Relaxed structures from a DFT study of the aqueous cleavage of the Ge-O bond of GeH2(SiH3)-OH (a cluster model of SiGe) by acid hydrolysis with H3O⁺; 3 further explicit waters

They can include metastable forms and fragments. Learned potentials proposed many of the starting structures.

The reactants' complex (1 Ge, 15 H, 5 O and 1 Si atoms, charge +1, singlet), relaxed in B3LYP-D4 in a continuum of water:
22
pbc="F F F"
Si 1.839 0.082 1.505
Ge 2.299 -0.815 -0.668
O 0.685 -0.699 -1.674
O -0.127 1.68 -1.981
O -2.105 -0.325 1.369
O -1.303 -1.958 -0.682
O -1.413 2.167 0.328
H 0.751 -0.707 2.131
H 3.076 -0.025 2.316
H 1.434 1.501 1.371
H 2.569 -2.323 -0.738
H 3.247 -0.005 -1.56
H 0.345 0.271 -1.837
H -1.616 -1.429 0.094
H -0.629 1.893 -1.145
H -0.764 1.779 -2.706
H -3.047 -0.386 1.596
H -1.634 -0.522 2.195
H -1.056 -2.825 -0.326
H -0.104 -1.233 -1.279
H -1.652 1.304 0.738
H -0.794 2.577 0.952

The products' complex (1 Ge, 15 H, 5 O and 1 Si atoms, charge +1, singlet), relaxed in B3LYP-D4 in a continuum of water:
22
pbc="F F F"
Si -1.867 0.381 1.351
Ge 0.15 1.523 1.951
O -0.873 -0.427 -2.423
O 0.137 -2.449 -0.792
O 2.266 -1.146 0.334
O 0.501 1.795 -1.774
O 1.396 1.242 0.536
H -1.576 -1.062 1.18
H -2.395 0.954 0.091
H -2.845 0.576 2.45
H 0.937 0.946 3.134
H 0.085 3.055 1.979
H -1.819 -0.346 -2.227
H -0.114 2.544 -1.741
H -0.519 -2.712 -0.125
H 0.35 -3.266 -1.272
H 2.472 -1.541 1.196
H 1.523 -1.685 -0.036
H -0.556 -1.162 -1.849
H -0.05 1.005 -2.033
H 1.039 1.496 -0.406
H 1.758 0.277 0.477

An intermediate (1 Ge, 15 H, 5 O and 1 Si atoms, charge +1, singlet), relaxed in B3LYP-D4 in a continuum of water:
22
pbc="F F F"
Si 0.447 -1.816 0.51
Ge 0.494 -0.704 -1.606
O 1.247 -2.931 -2.354
O 1.182 2.237 0.808
O -0.939 1.657 2.508
O -2.402 1.133 0.209
O -0.16 1.122 -1.134
H -0.629 -2.837 0.49
H 1.757 -2.473 0.735
H 0.185 -0.837 1.592
H 1.824 -0.214 -2.18
H -0.612 -0.975 -2.626
H 2.205 -3.056 -2.253
H 1.317 3.193 0.724
H 1.082 -3.04 -3.305
H 0.489 2.129 1.502
H -1.274 2.307 3.146
H -0.74 0.865 3.034
H -2.824 0.261 0.258
H -1.998 1.278 1.098
H 0.426 1.594 -0.455
H -1.076 1.109 -0.7
